Relaxed structures from a DFT study of Nb on Ga's site in InGaAs2 (P-4m2)

They can include metastable forms and reference structures, such as a clean host or a free molecule. Learned potentials proposed many of the starting structures, and made any amorphous part.

A periodic cell (As108Ga53In54Nb, net moment 2 μB), relaxed in HSE06:
216
Lattice="12.459 -12.459 0 12.459 12.459 0 0 0 17.7673" pbc="T T T"
In 8.301 -8.3 -0.001
In 12.457 -4.148 -0.001
In 16.613 -4.149 -0.001
In 8.31 -0.001 -0.001
In 20.761 -0.001 -0.001
In 8.311 4.159 -0.001
In 12.457 8.306 -0.002
As 12.383 -10.379 1.569
As 8.304 -6.225 1.594
As 12.459 -6.22 1.596
As 16.612 -6.22 1.596
As 4.153 -2.081 1.595
As 8.307 -2.075 1.594
As 12.459 -2.071 1.593
As 16.612 -2.071 1.593
As 20.764 -2.075 1.594
As 4.229 2.079 1.569
As 8.34 2.08 1.589
As 12.467 2.079 1.591
As 16.604 2.079 1.591
As 20.73 2.08 1.589
As 8.308 6.234 1.595
As 12.459 6.229 1.592
As 16.612 6.229 1.592
As 12.459 10.378 1.596
Ga 10.381 -6.23 2.961
Ga 14.535 -6.182 2.967
Ga 6.231 -2.081 2.961
Ga 10.384 -2.077 2.961
Ga 14.535 -2.06 2.958
Ga 18.687 -2.077 2.961
Nb 2.076 2.068 2.957
Ga 6.28 2.074 2.958
Ga 10.402 2.074 2.965
Ga 14.535 2.073 2.961
Ga 18.669 2.074 2.964
Ga 22.791 2.074 2.957
Ga 6.231 6.229 2.961
Ga 10.384 6.225 2.961
Ga 14.535 6.207 2.958
Ga 18.687 6.225 2.961
Ga 14.536 10.327 2.967
Ga 10.381 10.379 2.961
As 10.376 -8.307 4.328
As 14.536 -8.238 4.348
As 6.231 -4.156 4.329
As 10.381 -4.153 4.329
As 18.69 -4.153 4.329
As 14.535 -4.121 4.334
As 6.236 -0.002 4.328
As 10.386 -0.002 4.331
As 14.536 0.006 4.331
As 18.685 -0.002 4.331
As 22.835 -0.002 4.328
As 14.536 4.142 4.331
As 6.236 4.152 4.328
As 10.385 4.151 4.331
As 18.686 4.151 4.331
As 10.381 8.303 4.329
As 14.535 8.267 4.334
As 2.077 -0.079 4.353
In 8.304 -8.302 5.924
In 12.448 -8.288 5.932
In 16.623 -8.288 5.933
In 4.156 -4.155 5.923
In 8.306 -4.151 5.924
In 12.456 -4.146 5.924
In 16.615 -4.146 5.924
In 4.166 -0.012 5.934
In 8.308 0.001 5.925
In 12.46 0.002 5.925
In 16.611 0.002 5.925
In 20.763 0.001 5.924
In 8.308 4.157 5.925
In 12.46 4.155 5.925
In 16.611 4.155 5.925
In 8.306 8.308 5.924
In 12.456 8.304 5.923
In 12.447 12.447 5.934
As 12.46 -10.38 7.511
As 8.304 -6.226 7.52
As 12.454 -6.217 7.526
As 16.617 -6.217 7.526
As 4.159 -2.085 7.527
As 8.308 -2.075 7.52
As 12.459 -2.073 7.52
As 16.612 -2.072 7.52
As 20.763 -2.075 7.519
As 4.152 2.079 7.511
As 8.306 2.079 7.517
As 12.459 2.079 7.519
As 16.612 2.079 7.519
As 20.765 2.079 7.517
As 8.307 6.233 7.52
As 12.459 6.23 7.52
As 16.612 6.23 7.52
As 12.453 10.374 7.527
Ga 10.384 -10.384 8.88
Ga 10.378 -6.228 8.89
Ga 14.535 -6.231 8.886
Ga 6.235 -2.082 8.89
Ga 10.383 -2.078 8.886
Ga 14.536 -2.079 8.885
Ga 18.688 -2.078 8.886
Ga 2.077 2.074 8.879
Ga 6.228 2.075 8.88
Ga 10.382 2.074 8.884
Ga 14.536 2.074 8.885
Ga 18.689 2.074 8.884
Ga 6.233 6.231 8.89
Ga 10.383 6.226 8.886
Ga 14.535 6.227 8.886
Ga 18.688 6.226 8.886
Ga 10.377 10.377 8.89
Ga 14.535 10.38 8.886
As 10.383 -8.308 10.251
As 14.535 -8.309 10.25
As 6.229 -4.157 10.255
As 10.382 -4.152 10.255
As 14.535 -4.154 10.253
As 18.689 -4.152 10.255
As 2.077 0 10.25
As 6.229 -0.001 10.251
As 10.383 -0.001 10.252
As 14.536 -0.001 10.252
As 18.689 -0.001 10.252
As 22.842 0 10.251
As 6.228 4.151 10.251
As 10.383 4.151 10.252
As 14.535 4.151 10.252
As 18.688 4.15 10.252
As 10.383 8.302 10.255
As 14.535 8.304 10.253
In 8.307 -8.305 11.843
In 12.459 -8.304 11.845
In 16.611 -8.304 11.845
In 8.305 -4.152 11.844
In 12.46 -4.151 11.846
In 16.611 -4.151 11.846
In 4.152 -4.15 11.847
In 0 0.003 11.845
In 4.153 0.003 11.845
In 8.305 0.003 11.844
In 12.459 0.002 11.845
In 16.612 0.002 11.845
In 20.766 0.003 11.844
In 8.305 4.154 11.843
In 12.459 4.155 11.845
In 16.612 4.155 11.845
In 8.307 8.307 11.845
In 12.46 8.309 11.847
As 12.46 -10.38 13.44
As 8.304 -6.228 13.436
As 12.46 -6.228 13.44
As 16.611 -6.228 13.44
As 4.152 -2.073 13.44
As 8.309 -2.076 13.435
As 12.46 -2.074 13.439
As 16.611 -2.074 13.439
As 20.762 -2.075 13.435
As 4.152 2.079 13.44
As 8.306 2.079 13.438
As 12.459 2.079 13.439
As 16.612 2.079 13.439
As 20.765 2.079 13.438
As 8.308 6.231 13.436
As 12.46 6.232 13.439
As 16.611 6.232 13.439
As 12.46 10.386 13.44
Ga 10.383 -10.385 14.804
Ga 10.379 -6.227 14.799
Ga 14.535 -6.233 14.809
Ga 2.076 -2.077 14.809
Ga 6.234 -2.084 14.799
Ga 10.383 -2.078 14.804
Ga 14.535 -2.079 14.805
Ga 18.688 -2.078 14.804
Ga 2.077 2.074 14.81
Ga 6.23 2.074 14.804
Ga 10.383 2.074 14.804
Ga 14.536 2.074 14.805
Ga 18.688 2.074 14.804
Ga 6.232 6.232 14.799
Ga 10.383 6.227 14.804
Ga 14.535 6.228 14.805
Ga 18.687 6.227 14.804
Ga 10.378 10.375 14.799
As 10.371 -8.301 16.164
As 14.536 -8.308 16.179
As 6.23 -4.156 16.171
As 10.382 -4.153 16.171
As 14.535 -4.154 16.174
As 18.689 -4.153 16.171
As 2.077 -0.001 16.18
As 6.241 -0.008 16.163
As 10.384 -0.001 16.17
As 14.536 -0.002 16.172
As 18.687 -0.002 16.17
As 22.831 -0.008 16.163
As 6.24 4.158 16.164
As 10.384 4.152 16.17
As 14.535 4.151 16.172
As 18.687 4.152 16.17
As 10.382 8.303 16.171
As 14.535 8.304 16.174
In 12.444 -8.291 17.756
In 4.154 -4.153 17.765
In 8.306 -4.15 17.765
In 4.17 -0.01 17.755
In 12.459 0.002 17.764
In 16.612 0.002 17.764
In 24.902 -0.01 17.756
In 4.168 4.168 17.757
In 12.459 4.155 17.764
In 16.612 4.155 17.764
In 8.306 8.308 17.765

A periodic cell (As108Ga53In54Nb, charge +1, net moment 1 μB), relaxed in HSE06:
216
Lattice="12.459 -12.459 0 12.459 12.459 0 0 0 17.7673" pbc="T T T"
In 8.315 -0.001 0.003
In 20.756 -0.001 0.003
In 8.316 4.16 0.003
In 20.755 4.16 0.003
As 12.398 -10.376 1.611
As 8.302 -6.225 1.595
As 12.451 -6.216 1.591
As 16.62 -6.216 1.591
As 4.16 -2.086 1.591
As 8.309 -2.076 1.594
As 12.458 -2.071 1.592
As 16.613 -2.071 1.592
As 20.761 -2.076 1.594
As 4.213 2.083 1.611
As 8.336 2.08 1.592
As 12.465 2.079 1.592
As 16.606 2.079 1.592
As 20.734 2.08 1.592
As 8.31 6.234 1.595
As 12.458 6.228 1.591
As 16.612 6.228 1.591
As 12.451 10.373 1.591
Ga 14.535 -6.165 2.935
Ga 14.535 10.309 2.937
Ga 10.373 -6.222 2.961
Ga 6.238 -2.088 2.961
Ga 10.385 -2.076 2.961
Ga 14.535 -2.06 2.955
Ga 18.686 -2.076 2.961
Nb 2.076 2.066 2.954
Ga 6.298 2.075 2.988
Ga 10.402 2.074 2.969
Ga 14.535 2.073 2.962
Ga 18.669 2.074 2.969
Ga 22.772 2.075 2.988
Ga 6.238 6.237 2.961
Ga 10.386 6.224 2.961
Ga 14.535 6.206 2.954
Ga 18.685 6.224 2.961
Ga 10.374 10.371 2.961
As 10.372 -8.299 4.333
As 14.536 -8.26 4.3
As 6.231 -4.158 4.329
As 10.381 -4.151 4.329
As 18.69 -4.151 4.329
As 14.535 -4.126 4.331
As 2.076 -0.063 4.31
As 6.24 -0.01 4.332
As 10.385 -0.002 4.332
As 14.535 0.004 4.331
As 18.686 -0.002 4.332
As 22.831 -0.01 4.332
As 14.535 4.144 4.331
As 6.239 4.16 4.333
As 10.385 4.152 4.332
As 18.686 4.152 4.332
As 10.38 8.301 4.329
As 14.535 8.271 4.331
In 12.434 -8.302 5.939
In 8.306 -4.151 5.925
In 12.456 -4.141 5.92
In 16.615 -4.141 5.92
In 4.18 0.001 5.94
In 8.316 -0.001 5.934
In 12.461 0.003 5.927
In 16.61 0.003 5.927
In 20.754 -0.001 5.934
In 24.891 0.001 5.94
In 4.178 4.157 5.94
In 8.316 4.159 5.934
In 12.461 4.155 5.927
In 16.61 4.155 5.927
In 20.755 4.159 5.934
In 8.306 8.308 5.925
In 12.455 8.299 5.919
In 16.615 8.299 5.919
As 12.465 -10.379 7.521
As 8.304 -6.223 7.521
As 12.462 -6.218 7.515
As 16.609 -6.218 7.515
As 4.151 -2.084 7.515
As 8.308 -2.078 7.521
As 12.459 -2.073 7.521
As 16.611 -2.073 7.521
As 20.762 -2.078 7.521
As 4.147 2.079 7.521
As 8.308 2.079 7.52
As 12.459 2.079 7.519
As 16.611 2.079 7.519
As 20.763 2.079 7.52
As 8.308 6.236 7.521
As 12.459 6.231 7.52
As 16.611 6.231 7.52
As 12.461 10.375 7.515
Ga 10.38 -6.232 8.885
Ga 14.535 -6.232 8.887
Ga 2.076 -2.078 8.886
Ga 6.233 -2.078 8.884
Ga 10.385 -2.08 8.889
Ga 14.535 -2.079 8.887
Ga 18.686 -2.08 8.888
Ga 2.076 2.074 8.895
Ga 6.234 2.075 8.887
Ga 10.385 2.074 8.887
Ga 14.535 2.074 8.886
Ga 18.686 2.074 8.887
Ga 22.836 2.075 8.886
Ga 6.232 6.227 8.885
Ga 10.384 6.228 8.888
Ga 14.535 6.227 8.886
Ga 18.686 6.228 8.888
Ga 10.379 10.381 8.884
As 6.228 -0.001 10.25
As 22.843 -0.001 10.25
As 10.384 -8.307 10.25
As 14.535 -8.306 10.253
As 6.226 -4.153 10.252
As 10.384 -4.157 10.253
As 14.535 -4.156 10.252
As 18.687 -4.157 10.253
As 2.076 -0.003 10.253
As 10.382 -0.002 10.253
As 14.535 -0.002 10.252
As 18.688 -0.002 10.253
As 6.228 4.152 10.25
As 10.383 4.152 10.253
As 14.535 4.152 10.252
As 18.688 4.152 10.253
As 10.385 8.306 10.253
As 14.535 8.307 10.252
In 8.306 -8.305 11.843
In 12.458 -8.302 11.845
In 16.613 -8.302 11.845
In 4.151 -4.151 11.847
In 8.305 -4.152 11.845
In 12.459 -4.151 11.847
In 16.611 -4.151 11.847
In -0.001 0.001 11.845
In 4.154 0.001 11.845
In 8.305 0.003 11.844
In 12.46 0.003 11.845
In 16.611 0.003 11.845
In 20.765 0.003 11.844
In 8.305 4.154 11.843
In 12.46 4.154 11.845
In 16.611 4.154 11.845
In 8.307 8.307 11.845
In 12.46 8.308 11.847
As 12.458 -10.38 13.438
As 8.307 -6.23 13.438
As 12.459 -6.228 13.441
As 16.612 -6.228 13.441
As 4.152 -2.073 13.441
As 8.304 -2.073 13.438
As 12.459 -2.074 13.438
As 16.612 -2.074 13.438
As 20.767 -2.073 13.438
As 4.154 2.079 13.438
As 8.303 2.078 13.439
As 12.458 2.079 13.439
As 16.612 2.079 13.439
As 20.768 2.078 13.439
As 8.304 6.229 13.438
As 12.459 6.231 13.438
As 16.612 6.231 13.438
As 12.459 10.386 13.441
Ga 10.384 -10.385 14.804
Ga 10.383 -6.228 14.805
Ga 14.535 -6.226 14.803
Ga 6.229 -2.082 14.805
Ga 10.381 -2.076 14.802
Ga 14.535 -2.076 14.803
Ga 18.689 -2.076 14.802
Ga 2.076 2.073 14.795
Ga 6.228 2.074 14.804
Ga 10.382 2.074 14.803
Ga 14.535 2.074 14.804
Ga 18.689 2.074 14.803
Ga 6.229 6.231 14.805
Ga 10.382 6.225 14.802
Ga 14.535 6.224 14.802
Ga 18.689 6.225 14.802
Ga 10.383 10.377 14.805
Ga 14.535 10.374 14.804
As 10.372 -8.309 16.175
As 14.535 -8.314 16.169
As 6.233 -4.157 16.17
As 10.379 -4.152 16.17
As 14.535 -4.153 16.171
As 18.692 -4.152 16.169
As 2.076 0.003 16.17
As 6.238 0 16.175
As 10.383 -0.001 16.171
As 14.535 -0.001 16.171
As 18.688 -0.001 16.171
As 22.832 0 16.175
As 6.239 4.15 16.175
As 10.384 4.151 16.17
As 14.535 4.151 16.171
As 18.687 4.151 16.17
As 10.379 8.302 16.17
As 14.535 8.302 16.171
In 12.457 -8.274 17.748
In 16.614 -8.274 17.748
In 8.306 -4.151 17.765
In 12.456 -4.139 17.757
In 16.615 -4.139 17.757
In 4.155 -0.024 17.75
In 12.46 0.003 17.763
In 16.611 0.003 17.763
In 12.46 4.153 17.763
In 16.611 4.153 17.763
In 8.306 8.308 17.765
In 12.456 8.297 17.757
In 16.615 8.297 17.757
In 12.457 12.435 17.75
